Relaxed structures from a DFT study of O on Si's site at the stacking fault on (110) in WSi2 (I4/mmm)

They can include metastable forms and reference structures, such as a clean host or a free molecule. Learned potentials proposed many of the starting structures, and made any amorphous part.

A guest at one site (OSi87W44), relaxed in r2SCAN with forces of up to 0.10 eV/Å left:
132
Lattice="9.0289 0 0 4.4602 7.8503 0 -2.2572 0 24.9182" pbc="T T T"
W 3.46 2.068 1.115
Si 5.638 0.648 1.169
W 7.853 2.011 1.172
Si 5.663 3.281 1.167
Si 10.135 3.313 1.154
Si 3.36 4.606 1.162
Si 7.867 4.605 1.172
W 5.609 5.832 1.189
W 10.143 5.9 1.173
Si 7.746 7.287 1.224
Si 12.47 7.27 1.178
O 1.939 0.702 1.52
Si 2.198 1.198 3.265
Si 6.775 1.295 3.43
Si 9.03 2.537 3.395
Si 4.472 2.585 3.43
W 2.228 3.872 3.441
Si 4.479 5.21 3.44
Si 9.006 5.217 3.429
Si 6.692 6.508 3.448
Si 11.233 6.511 3.423
W 8.966 7.842 3.443
W 6.754 3.906 3.462
W 4.406 7.787 3.549
Si 1.12 0.628 5.7
Si 5.623 0.629 5.706
W 3.378 1.943 5.734
W 7.882 1.95 5.727
Si 10.149 3.242 5.68
Si 5.631 3.255 5.696
Si 3.336 4.544 5.702
Si 7.859 4.548 5.707
W 5.604 5.854 5.737
W 10.11 5.862 5.722
Si 7.856 7.19 5.695
Si 12.362 7.178 5.702
Si 2.259 1.296 7.975
Si 6.772 1.296 7.972
Si 4.482 2.594 7.962
Si 9.002 2.596 7.97
W 2.227 3.91 7.997
W 6.745 3.908 8.002
Si 4.486 5.218 7.976
Si 9.002 5.22 7.974
Si 6.717 6.522 7.974
Si 11.228 6.519 7.975
W 4.459 7.833 7.997
W 8.976 7.83 7.998
Si 1.143 0.634 10.24
Si 5.657 0.634 10.238
W 3.372 1.952 10.245
W 7.886 1.951 10.245
Si 1.084 3.27 10.24
Si 5.596 3.27 10.24
Si 3.372 4.559 10.238
Si 7.889 4.559 10.239
W 5.6 5.877 10.245
W 10.115 5.876 10.249
Si 3.313 7.196 10.241
Si 7.829 7.195 10.241
Si 3.402 0.637 12.468
Si 7.917 0.637 12.467
W 1.116 1.957 12.475
W 5.63 1.958 12.474
Si 3.345 3.276 12.468
Si 7.859 3.276 12.468
Si 5.632 4.562 12.467
Si 10.147 4.561 12.469
W 3.346 5.882 12.475
W 7.859 5.882 12.475
Si 5.575 7.201 12.468
Si 10.089 7.202 12.469
W 2.259 0.002 14.725
W 6.773 0.001 14.724
Si 0.003 1.314 14.735
Si 4.517 1.314 14.736
Si 2.229 2.614 14.735
Si 6.743 2.614 14.735
W 4.488 3.927 14.725
W 9.003 3.927 14.724
Si 2.233 5.239 14.736
Si 6.748 5.239 14.736
Si 4.459 6.539 14.735
Si 8.973 6.539 14.735
Si -1.144 0.654 17.009
Si 3.371 0.654 17.011
W 1.117 1.971 16.993
W 5.631 1.97 16.995
Si 3.378 3.287 17.008
Si 7.892 3.286 17.009
Si 1.086 4.58 17.01
Si 5.601 4.58 17.008
W 3.347 5.896 16.995
W 7.861 5.895 16.994
Si 5.608 7.212 17.009
Si 10.121 7.211 17.008
W 2.259 0.016 19.268
W 6.772 0.013 19.265
Si 0.004 1.329 19.28
Si 4.518 1.327 19.288
Si 2.232 2.626 19.275
Si 6.745 2.625 19.281
W 4.491 3.94 19.265
W 9.004 3.939 19.267
Si 2.234 5.255 19.286
Si 6.747 5.254 19.285
Si 8.975 6.55 19.285
Si 4.463 6.551 19.282
Si -1.142 0.666 21.537
W 1.117 1.98 21.535
W 5.626 1.987 21.536
W 3.352 5.9 21.535
W 7.853 5.91 21.537
Si 3.371 0.667 21.561
Si 3.379 3.298 21.553
Si 7.881 3.295 21.561
Si 1.088 4.596 21.552
Si 5.606 4.594 21.561
Si 5.599 7.218 21.57
Si 10.118 7.221 21.574
W 6.749 0.003 23.749
W 2.243 0.02 23.835
Si -0.004 1.344 23.779
Si 4.521 1.33 23.826
Si 2.252 2.651 23.826
W 8.996 3.948 23.794
W 4.506 3.952 23.795
Si 2.235 5.264 23.82
Si 6.741 5.266 23.831
Si 8.981 6.562 23.843
Si 6.773 2.586 23.875
Si 4.436 6.589 23.886

A guest at one site (OSi87W44), relaxed in r2SCAN with forces of up to 0.10 eV/Å left:
132
Lattice="9.0289 0 0 4.4602 7.8503 0 -2.2572 0 24.9182" pbc="T T T"
Si 5.571 3.163 0.995
Si 3.373 4.501 1.122
Si 1.118 0.626 1.15
Si 5.604 0.621 1.175
W 7.878 1.955 1.169
Si 10.147 3.258 1.158
Si 7.846 4.55 1.157
W 5.601 5.837 1.167
W 10.126 5.87 1.189
Si 7.85 7.174 1.168
Si 12.377 7.181 1.157
W 3.319 1.901 1.273
Si 2.244 1.291 3.429
Si 6.767 1.302 3.424
Si 4.493 2.593 3.43
Si 8.997 2.593 3.435
Si 4.491 5.204 3.409
Si 9.002 5.218 3.425
Si 6.71 6.509 3.432
Si 11.232 6.512 3.435
W 4.453 7.826 3.446
W 2.225 3.913 3.452
W 6.75 3.907 3.457
W 8.976 7.818 3.461
Si 1.11 0.63 5.702
Si 5.627 0.632 5.702
W 3.372 1.947 5.723
W 7.889 1.943 5.725
Si 5.632 3.263 5.703
Si 10.146 3.263 5.701
Si 3.344 4.557 5.698
Si 7.852 4.555 5.689
W 5.599 5.875 5.724
W 10.117 5.872 5.727
Si 7.86 7.185 5.704
Si 12.376 7.186 5.701
Si 2.258 1.302 7.976
Si 6.773 1.302 7.976
Si 4.485 2.603 7.975
Si 8.999 2.603 7.974
W 2.229 3.914 7.993
W 6.743 3.915 7.992
Si 4.488 5.227 7.975
Si 9.002 5.227 7.975
Si 6.713 6.527 7.974
Si 11.229 6.527 7.974
W 4.458 7.84 7.995
W 8.973 7.84 7.993
Si 1.142 0.641 10.242
Si 5.657 0.641 10.243
W 3.372 1.959 10.242
W 7.886 1.96 10.243
Si 1.084 3.278 10.241
Si 5.6 3.278 10.241
Si 3.373 4.566 10.242
Si 7.887 4.567 10.242
W 5.602 5.884 10.243
W 10.116 5.884 10.242
Si 3.314 7.204 10.242
Si 7.829 7.203 10.242
Si 3.403 0.646 12.471
Si 7.917 0.645 12.471
W 1.116 1.965 12.472
W 5.63 1.965 12.473
Si 3.345 3.283 12.47
Si 7.859 3.283 12.471
Si 5.633 4.57 12.47
Si 10.147 4.571 12.47
W 3.346 5.89 12.472
W 7.861 5.89 12.473
Si 5.575 7.208 12.471
Si 10.09 7.208 12.471
W 2.259 0.01 14.722
W 6.774 0.009 14.722
Si 0.003 1.321 14.737
Si 4.519 1.322 14.738
Si 2.229 2.622 14.737
Si 6.744 2.621 14.74
W 4.489 3.935 14.721
W 9.004 3.934 14.722
Si 2.234 5.247 14.737
Si 6.749 5.247 14.737
Si 4.459 6.548 14.738
Si 8.974 6.547 14.737
Si -1.144 0.662 17.014
Si 3.373 0.663 17.011
W 1.116 1.977 16.989
W 5.631 1.98 16.992
Si 3.378 3.294 17.009
Si 7.892 3.292 17.018
Si 1.087 4.588 17.01
Si 5.602 4.589 17.005
W 3.348 5.903 16.991
W 7.863 5.904 16.99
Si 5.608 7.22 17.015
Si 10.121 7.219 17.015
W 2.264 0.013 19.261
W 6.765 0.023 19.264
Si 0.002 1.334 19.302
Si 4.512 1.332 19.298
Si 2.229 2.629 19.266
Si 6.742 2.63 19.29
W 4.489 3.944 19.262
W 8.999 3.951 19.263
Si 2.225 5.26 19.289
Si 6.752 5.262 19.281
Si 4.459 6.559 19.28
Si 8.977 6.558 19.289
W 1.093 1.967 21.476
Si 3.369 3.308 21.508
W 3.339 5.912 21.52
W 7.878 5.915 21.52
Si 5.607 7.227 21.548
Si -1.135 0.676 21.571
Si 3.349 0.703 21.615
W 5.615 1.983 21.561
Si 7.893 3.294 21.553
Si 1.116 4.55 21.603
Si 5.625 4.615 21.554
Si 10.113 7.23 21.559
W 6.798 0.013 23.817
Si 0.096 1.383 23.824
Si 6.752 2.612 23.815
W 4.575 4.032 23.76
W 8.968 3.974 23.815
Si 6.778 5.245 23.813
Si 2.221 5.277 23.8
Si 4.474 6.57 23.808
Si 8.982 6.569 23.819
W 6.724 7.793 23.832
Si 4.398 1.401 23.871
O 3.052 2.669 24.167
